Relaxed surfaces of Mo2P5Si2 (R3m)

Miller indices refer to the conventional cell with roughly a = 3.4 Å, c = 48.1 Å. A slab's termination, or an adsorbate's site, needn't be the most stable one. Unless it was free, the lattice is the bulk crystal's, which may come from another functional.

A (0001) slab (Mo2P5Si2), relaxed in r2SCAN+D4:
9
Lattice="3.3939 0 0 -1.697 2.9392 0 0 0 27.0528" pbc="T T F"
P 0 0 7.289
Si 1.697 0.98 8.326
P 1.697 0.98 10.568
Mo 0 0 11.997
P 1.697 0.98 13.527
Mo 0 0 15.056
P 1.697 0.98 16.485
Si 1.697 0.98 18.727
P 0 0 19.764
